Relaxed structures: Pnma NaMgF3(101) on C2221 Y3TaO7(010)

1 cell of NaMgF3(101) on 1 of Y3TaO7(010), with [010] along [001]; the film is strained by −1.6% and −1.7% in the plane and +1.3% along its normal. The learned potential PET-MAD placed the film on the substrate, for up to three pairs of terminations. DFT then relaxed up to 6 Å on each side of the interface, with the rest of the substrate held and the rest of the film rigid, and the same atoms of each slab alone.

The interface (60 F, 20 Mg, 20 Na, 56 O, 8 Ta and 24 Y atoms), relaxed in r2SCAN+rVV10:
188
Lattice="7.4245 0 0 0 7.4513 0 0 0 56" pbc="T T F"
O 1.857 7.445 7.22
Y 1.898 1.614 8.499
Y 1.816 5.825 8.502
O 1.857 3.72 9.247
O 3.884 1.573 9.547
O 7.311 1.581 9.507
O 3.827 5.861 9.512
O 7.254 5.867 9.555
O 1.857 7.448 10.123
Ta 3.769 0.025 10.686
Ta 7.372 7.423 10.686
Y 0.109 3.518 10.769
Y 3.6 3.925 10.774
O 5.569 7.449 11.455
O 5.569 3.727 11.864
O 3.42 1.295 12.147
O 0.178 1.525 12.06
O 1.853 3.727 12.127
O 3.531 5.932 12.065
O 0.297 6.171 12.156
Y 5.521 1.727 13.162
Y 5.618 5.725 13.161
Y 1.804 1.944 13.528
Y 1.91 5.505 13.532
O 5.568 0 14.529
O 1.856 0 14.63
O 7.117 2.353 14.646
O 4.02 5.098 14.646
O 3.9 2.202 14.694
O 7.236 5.249 14.694
O 1.856 3.726 15.277
Y 3.712 0.195 15.982
Ta 0 3.718 15.982
Ta 3.712 3.733 15.982
Y 0 7.256 15.982
O 5.568 3.726 16.686
O 5.568 0 17.333
O 3.524 2.202 17.269
O 0.308 2.353 17.317
O 3.405 5.098 17.317
O 0.188 5.249 17.269
O 1.856 0 17.434
Y 5.622 1.991 18.414
Y 5.515 5.46 18.414
Y 1.91 1.735 18.782
Y 1.802 5.716 18.782
O 5.568 3.726 19.762
O 4.02 1.372 19.88
O 7.236 1.524 19.927
O 1.856 3.726 19.864
O 3.9 5.928 19.927
O 7.117 6.079 19.88
O 1.856 0 20.51
Ta 3.712 0.008 21.215
Y 0 3.531 21.215
Y 3.712 3.921 21.215
Ta 0 7.444 21.215
O 5.568 0 21.919
O 3.405 1.372 22.55
O 0.188 1.524 22.503
O 3.524 5.928 22.503
O 0.308 6.079 22.55
O 5.568 3.726 22.566
O 1.856 3.726 22.668
Y 5.521 1.782 23.636
Y 5.615 5.667 23.643
Y 1.805 2.009 24.031
Y 1.909 5.443 24.039
O 5.559 0.002 24.97
O 3.898 2.219 25.122
O 7.133 2.387 25.091
O 4.009 5.033 25.079
O 7.237 5.241 25.127
O 1.86 0.005 25.273
O 1.852 3.723 25.778
Y 3.832 0.268 26.338
Y 7.301 7.229 26.317
Ta 0.039 3.676 26.544
Ta 3.667 3.753 26.539
O 5.566 3.713 27.095
O 5.575 0.026 27.745
O 3.61 2.131 27.689
O 0.187 2.21 27.736
O 0.104 5.334 27.691
O 3.525 5.26 27.724
Y 5.532 5.448 28.66
Y 5.607 1.988 28.79
O 5.583 3.789 29.983
F 5.58 6.878 30.553
F 4.087 1.564 30.684
F 7.085 1.563 30.688
F 1.869 3.373 31.162
Mg 3.927 3.451 31.342
Mg 7.238 3.456 31.343
Mg 7.38 7.25 31.392
Mg 3.783 7.257 31.396
F 1.869 7.419 31.49
F 0.017 5.373 31.708
F 3.721 5.374 31.69
F 5.581 3.382 32.388
Na 1.871 4.937 33.026
Na 1.869 1.557 33.099
F 4.108 0.154 33.254
F 7.054 0.153 33.253
F 0.399 3.105 33.364
F 3.341 3.105 33.362
Na 5.589 5.421 33.39
Na 5.582 1.788 33.788
F 0.443 5.404 34.815
F 3.296 5.405 34.815
F 5.582 3.828 34.949
F 1.87 0.318 34.959
Mg 0.021 7.242 35.229
Mg 3.719 7.242 35.229
Mg 0.032 3.545 35.254
Mg 3.708 3.546 35.254
F 5.582 6.751 35.426
F 4.116 1.655 35.626
F 7.047 1.655 35.627
F 1.87 3.281 35.788
Na 1.871 5.287 36.916
Na 1.87 1.455 37.022
F 4.091 3.968 37.158
F 7.073 3.965 37.158
F 0.379 6.959 37.184
F 3.361 6.961 37.183
Na 5.582 2.02 37.321
Na 5.583 5.638 37.429
F 5.583 0.196 38.589
F 0.418 1.799 38.71
F 3.323 1.8 38.709
F 1.87 4.165 38.846
Mg 0.014 3.66 39.087
Mg 3.726 3.662 39.087
Mg 0.014 7.387 39.088
Mg 3.726 7.387 39.087
F 5.582 3.157 39.33
F 4.13 5.523 39.466
F 7.035 5.522 39.466
F 1.87 7.125 39.585
Na 1.871 1.682 40.749
Na 1.87 5.302 40.855
F 4.091 0.363 40.991
F 7.073 0.36 40.992
F 0.379 3.354 41.017
F 3.361 3.356 41.016
Na 5.582 5.866 41.154
Na 5.583 2.033 41.262
F 5.583 4.042 42.422
F 0.418 5.645 42.543
F 3.323 5.646 42.542
F 1.87 0.56 42.679
Mg 0.014 0.055 42.92
Mg 3.726 0.057 42.92
Mg 0.014 3.782 42.921
Mg 3.726 3.782 42.92
F 5.582 7.003 43.162
F 4.13 1.918 43.299
F 7.035 1.917 43.299
F 1.87 3.52 43.418
Na 1.87 5.531 44.569
Na 1.868 1.701 44.695
F 4.087 4.207 44.825
F 7.075 4.203 44.826
F 0.374 7.215 44.87
F 3.362 7.218 44.87
Na 5.582 2.243 44.974
Na 5.584 5.891 45.103
F 5.58 0.452 46.333
F 0.451 2.034 46.42
F 3.285 2.036 46.421
F 1.868 4.407 46.494
Mg 0.039 0.181 46.795
Mg 3.697 0.181 46.794
Mg 0.012 3.896 46.763
Mg 3.727 3.898 46.761
F 5.58 3.385 46.952
F 4.138 5.765 47.14
F 7.021 5.764 47.138
F 1.867 7.307 47.341
Na 1.875 1.959 48.487
Na 1.869 5.372 48.509
F 4.048 0.557 48.722
F 7.111 0.553 48.723
F 0.302 3.664 48.709
F 3.438 3.667 48.709
Na 5.58 6.357 48.721
Na 5.58 2.205 48.79

The strained slab of Pnma NaMgF3(101) alone (60 F, 20 Mg and 20 Na atoms), relaxed in r2SCAN+rVV10:
100
Lattice="7.4245 0 0 0 7.4513 0 0 0 32" pbc="T T F"
F 5.582 7.256 6.984
F 0.341 1.565 7.244
F 3.398 1.565 7.246
F 1.87 3.839 7.295
Mg 3.8 7.197 7.631
Mg 7.364 7.197 7.63
Mg 0.044 3.39 7.686
Mg 3.696 3.391 7.687
F 5.582 3.1 7.823
F 1.87 6.93 7.89
F 3.982 5.29 7.97
F 7.182 5.29 7.969
Na 1.871 1.412 9.205
Na 1.871 5.146 9.297
F 4.105 0.112 9.525
F 7.059 0.111 9.525
F 0.388 3.088 9.58
F 3.351 3.09 9.581
Na 5.584 5.569 9.601
Na 5.583 1.829 9.765
F 5.582 3.801 10.959
F 0.439 5.401 11.069
F 3.3 5.401 11.07
F 1.87 0.323 11.19
Mg 0.022 3.541 11.473
Mg 3.719 3.542 11.473
Mg 0.01 7.258 11.463
Mg 3.731 7.258 11.463
F 5.582 6.725 11.693
F 4.14 1.671 11.845
F 7.025 1.67 11.845
F 1.87 3.279 11.999
Na 1.872 5.288 13.135
Na 1.871 1.456 13.241
F 4.092 3.968 13.377
F 7.073 3.965 13.377
F 0.38 6.96 13.403
F 3.362 6.962 13.402
Na 5.582 2.021 13.54
Na 5.584 5.639 13.648
F 5.583 0.196 14.808
F 0.419 1.8 14.929
F 3.324 1.801 14.928
F 1.871 4.166 15.065
Mg 0.015 3.661 15.306
Mg 3.727 3.663 15.306
Mg 0.014 7.387 15.307
Mg 3.727 7.387 15.306
F 5.583 3.157 15.549
F 4.131 5.523 15.685
F 7.035 5.522 15.685
F 1.871 7.126 15.804
Na 1.872 1.683 16.968
Na 1.871 5.302 17.074
F 4.092 0.363 17.21
F 7.073 0.36 17.21
F 0.38 3.355 17.236
F 3.362 3.357 17.235
Na 5.582 5.867 17.373
Na 5.584 2.034 17.481
F 5.583 4.043 18.641
F 0.419 5.646 18.762
F 3.324 5.647 18.761
F 1.871 0.56 18.898
Mg 0.015 0.056 19.14
Mg 3.727 0.058 19.139
Mg 0.014 3.782 19.14
Mg 3.727 3.782 19.139
F 5.583 7.003 19.381
F 4.131 1.918 19.518
F 7.035 1.917 19.518
F 1.871 3.521 19.637
Na 1.87 5.531 20.788
Na 1.869 1.702 20.914
F 4.088 4.207 21.044
F 7.075 4.203 21.045
F 0.375 7.215 21.089
F 3.363 7.219 21.089
Na 5.583 2.244 21.193
Na 5.585 5.891 21.322
F 5.581 0.453 22.552
F 0.451 2.035 22.639
F 3.286 2.036 22.64
F 1.869 4.408 22.713
Mg 0.039 0.182 23.014
Mg 3.698 0.181 23.014
Mg 0.013 3.897 22.982
Mg 3.728 3.899 22.98
F 5.581 3.386 23.171
F 4.139 5.766 23.359
F 7.022 5.764 23.357
F 1.867 7.307 23.56
Na 1.876 1.959 24.706
Na 1.87 5.372 24.728
F 4.049 0.558 24.941
F 7.112 0.553 24.942
F 0.302 3.665 24.928
F 3.439 3.667 24.928
Na 5.58 6.357 24.94
Na 5.581 2.206 25.009

The interface (60 F, 20 Mg, 20 Na, 56 O, 8 Ta and 24 Y atoms), relaxed in r2SCAN+rVV10:
188
Lattice="7.4245 0 0 0 7.4513 0 0 0 56" pbc="T T F"
O 1.857 7.445 7.216
Y 1.898 1.614 8.495
Y 1.816 5.825 8.498
O 1.857 3.72 9.243
O 3.884 1.573 9.543
O 7.311 1.581 9.503
O 3.827 5.861 9.508
O 7.254 5.867 9.551
O 1.857 7.448 10.119
Ta 3.769 0.025 10.682
Ta 7.372 7.423 10.682
Y 0.109 3.518 10.765
Y 3.6 3.925 10.77
O 5.569 7.449 11.451
O 5.569 3.727 11.86
O 3.42 1.295 12.143
O 0.178 1.525 12.056
O 1.853 3.727 12.123
O 3.531 5.932 12.061
O 0.297 6.171 12.152
Y 5.521 1.727 13.158
Y 5.618 5.725 13.157
Y 1.804 1.944 13.524
Y 1.91 5.505 13.528
O 5.568 0 14.525
O 1.856 0 14.626
O 7.117 2.353 14.643
O 4.02 5.098 14.643
O 3.9 2.202 14.69
O 7.236 5.249 14.69
O 1.856 3.726 15.273
Y 3.712 0.195 15.978
Ta 0 3.718 15.978
Ta 3.712 3.733 15.978
Y 0 7.256 15.978
O 5.568 3.726 16.682
O 5.568 0 17.329
O 3.524 2.202 17.266
O 0.308 2.353 17.313
O 3.405 5.098 17.313
O 0.188 5.249 17.266
O 1.856 0 17.43
Y 5.622 1.991 18.41
Y 5.515 5.46 18.41
Y 1.91 1.735 18.778
Y 1.802 5.716 18.778
O 5.568 3.726 19.758
O 4.02 1.372 19.876
O 7.236 1.524 19.923
O 1.856 3.726 19.86
O 3.9 5.928 19.923
O 7.117 6.079 19.876
O 1.856 0 20.506
Ta 3.712 0.008 21.211
Y 0 3.531 21.211
Y 3.712 3.921 21.211
Ta 0 7.444 21.211
O 5.568 0 21.915
O 3.405 1.372 22.546
O 0.188 1.524 22.499
O 3.524 5.928 22.499
O 0.308 6.079 22.546
O 5.568 3.726 22.562
O 1.856 3.726 22.663
Y 5.604 5.674 23.608
Y 5.524 1.788 23.666
Y 1.808 2.007 24.041
Y 1.919 5.446 24.024
O 4.009 4.971 24.989
O 5.501 7.429 24.954
O 3.885 2.209 25.124
O 7.229 5.245 25.113
O 7.162 2.261 25.236
O 1.864 7.447 25.266
O 1.843 3.746 25.741
Y 7.273 7.229 26.248
Y 3.813 0.277 26.373
Ta 3.671 3.783 26.5
Ta 0.06 3.75 26.572
O 5.57 3.75 27.009
O 3.527 5.358 27.599
O 5.608 0.106 27.735
O 3.581 2.183 27.687
O 0.102 5.406 27.692
O 0.27 2.507 27.98
Y 5.622 2.112 28.722
Y 5.495 5.515 28.681
O 5.429 3.822 29.868
Na 0.36 3.393 30.643
F 5.722 6.387 30.728
Na 0.661 7.414 30.658
F 6.378 1.474 30.792
F 2.005 1.688 30.915
F 2.523 6.048 30.87
Na 3.565 3.975 30.984
Na 3.953 0.242 31.324
F 4.108 2.284 32.337
F 1.798 3.886 32.414
F 6.481 3.884 32.489
F 0.376 6.283 32.544
Mg 5.952 5.738 32.699
Mg 2.23 2.026 32.837
Mg 5.968 2.029 32.753
Mg 2.214 5.747 32.807
F 4.095 5.237 32.919
F 5.517 0.155 33.14
F 2.637 0.153 33.219
F 0.38 1.72 33.283
Na 0.336 3.771 34.464
Na 0.349 7.374 34.578
F 5.595 2.44 34.697
F 2.6 2.475 34.714
F 1.87 5.431 34.727
F 6.272 5.471 34.706
Na 4.127 0.515 34.876
Na 4.121 4.15 34.928
F 4.085 6.137 36.143
F 1.825 0.291 36.263
F 6.345 0.289 36.264
F 0.372 2.655 36.401
Mg 2.228 2.153 36.641
Mg 5.941 2.151 36.642
Mg 2.228 5.877 36.641
Mg 5.94 5.877 36.642
F 4.084 1.647 36.884
F 2.632 4.013 37.02
F 5.537 4.012 37.02
F 0.372 5.616 37.139
Na 0.373 0.172 38.303
Na 0.372 3.792 38.409
F 2.593 6.304 38.545
F 5.574 6.301 38.546
F 1.863 1.846 38.571
F 6.305 1.844 38.571
Na 4.084 4.356 38.708
Na 4.085 0.523 38.816
F 4.085 2.532 39.976
F 1.825 4.137 40.096
F 6.345 4.136 40.097
F 0.372 6.502 40.233
Mg 2.228 2.272 40.474
Mg 5.94 2.272 40.475
Mg 2.228 5.999 40.474
Mg 5.941 5.997 40.475
F 4.084 5.493 40.717
F 2.632 0.408 40.853
F 5.537 0.407 40.853
F 0.372 2.011 40.972
Na 0.373 4.019 42.136
Na 0.372 0.187 42.242
F 2.593 2.699 42.378
F 5.574 2.696 42.379
F 1.863 5.692 42.404
F 6.305 5.691 42.404
Na 4.084 0.751 42.541
Na 4.085 4.37 42.649
F 4.084 6.381 43.784
F 1.814 0.537 43.94
F 6.351 0.537 43.939
F 0.372 2.929 44.086
Mg 2.225 2.402 44.313
Mg 5.945 2.401 44.313
Mg 2.235 6.117 44.303
Mg 5.934 6.117 44.303
F 4.085 1.888 44.589
F 2.65 4.258 44.708
F 5.515 4.257 44.704
F 0.372 5.851 44.819
Na 0.374 0.376 46.006
Na 0.373 4.085 46.178
F 2.599 6.569 46.196
F 5.564 6.563 46.196
F 1.853 2.102 46.254
F 6.314 2.099 46.253
Na 4.085 4.513 46.479
Na 4.086 0.797 46.569
F 1.967 4.372 47.831
F 6.198 4.371 47.829
F 4.084 2.73 47.905
F 0.371 6.563 47.962
Mg 2.152 2.461 48.141
Mg 6.015 2.461 48.139
Mg 2.257 6.274 48.081
Mg 5.91 6.273 48.082
F 2.547 0.644 48.544
F 5.616 0.644 48.539
F 4.084 5.83 48.486
F 0.37 2.404 48.791

The strained slab of Pnma NaMgF3(101) alone (60 F, 20 Mg and 20 Na atoms), relaxed in r2SCAN+rVV10:
100
Lattice="7.4245 0 0 0 7.4513 0 0 0 32" pbc="T T F"
Na 0.377 7.442 6.981
F 1.899 1.639 7.066
F 6.28 1.639 7.066
Na 0.377 3.293 7.062
F 2.533 6.01 7.074
F 5.644 6.009 7.074
Na 4.089 0.26 7.287
Na 4.087 4.288 7.266
F 4.089 2.352 8.444
F 1.819 3.896 8.638
F 6.36 3.896 8.639
F 0.377 6.276 8.828
Mg 2.257 2.026 8.982
Mg 5.922 2.026 8.982
Mg 2.233 5.766 9.011
Mg 5.945 5.766 9.01
F 4.089 5.254 9.282
F 2.665 0.175 9.378
F 5.512 0.175 9.376
F 0.377 1.764 9.454
Na 0.378 3.772 10.673
Na 0.38 7.42 10.801
F 5.584 2.449 10.913
F 2.597 2.451 10.912
F 1.874 5.455 10.953
F 6.305 5.454 10.953
Na 4.09 0.505 11.088
Na 4.092 4.133 11.206
F 4.091 6.141 12.363
F 1.832 0.294 12.484
F 6.352 0.293 12.485
F 0.379 2.659 12.621
Mg 2.235 2.156 12.862
Mg 5.947 2.154 12.862
Mg 2.235 5.881 12.862
Mg 5.947 5.881 12.863
F 4.091 1.651 13.104
F 2.639 4.016 13.241
F 5.543 4.015 13.24
F 0.379 5.619 13.36
Na 0.38 0.176 14.523
Na 0.379 3.795 14.63
F 1.87 1.85 14.791
F 6.312 1.848 14.792
F 2.6 6.308 14.766
F 5.581 6.305 14.766
Na 4.09 4.36 14.928
Na 4.092 0.527 15.036
F 4.091 2.536 16.196
F 1.832 4.14 16.317
F 6.352 4.139 16.318
F 0.379 6.505 16.454
Mg 2.235 2.276 16.695
Mg 5.947 2.276 16.695
Mg 2.235 6.002 16.695
Mg 5.947 6 16.695
F 4.091 5.497 16.937
F 2.639 0.411 17.074
F 5.543 0.41 17.073
F 0.379 2.014 17.192
Na 0.38 4.022 18.356
Na 0.379 0.19 18.462
F 2.6 2.703 18.599
F 5.581 2.7 18.599
F 1.87 5.696 18.624
F 6.312 5.694 18.625
Na 4.09 0.755 18.761
Na 4.092 4.373 18.869
F 4.091 6.385 20.005
F 1.821 0.541 20.16
F 6.358 0.54 20.16
F 0.379 2.933 20.307
Mg 2.232 2.406 20.534
Mg 5.951 2.405 20.534
Mg 2.241 6.121 20.523
Mg 5.941 6.12 20.523
F 4.091 1.891 20.809
F 2.657 4.261 20.928
F 5.522 4.26 20.925
F 0.379 5.855 21.039
Na 0.381 0.38 22.226
Na 0.379 4.088 22.399
F 2.606 6.572 22.416
F 5.571 6.566 22.416
F 1.859 2.105 22.475
F 6.32 2.103 22.474
Na 4.092 4.516 22.699
Na 4.093 0.8 22.789
F 6.204 4.374 24.049
F 4.091 2.733 24.125
F 1.974 4.376 24.051
F 0.378 6.566 24.183
Mg 2.264 6.277 24.302
Mg 5.917 6.276 24.302
Mg 2.159 2.464 24.361
Mg 6.022 2.464 24.36
F 4.091 5.834 24.706
F 2.554 0.648 24.765
F 5.623 0.647 24.759
F 0.377 2.408 25.012
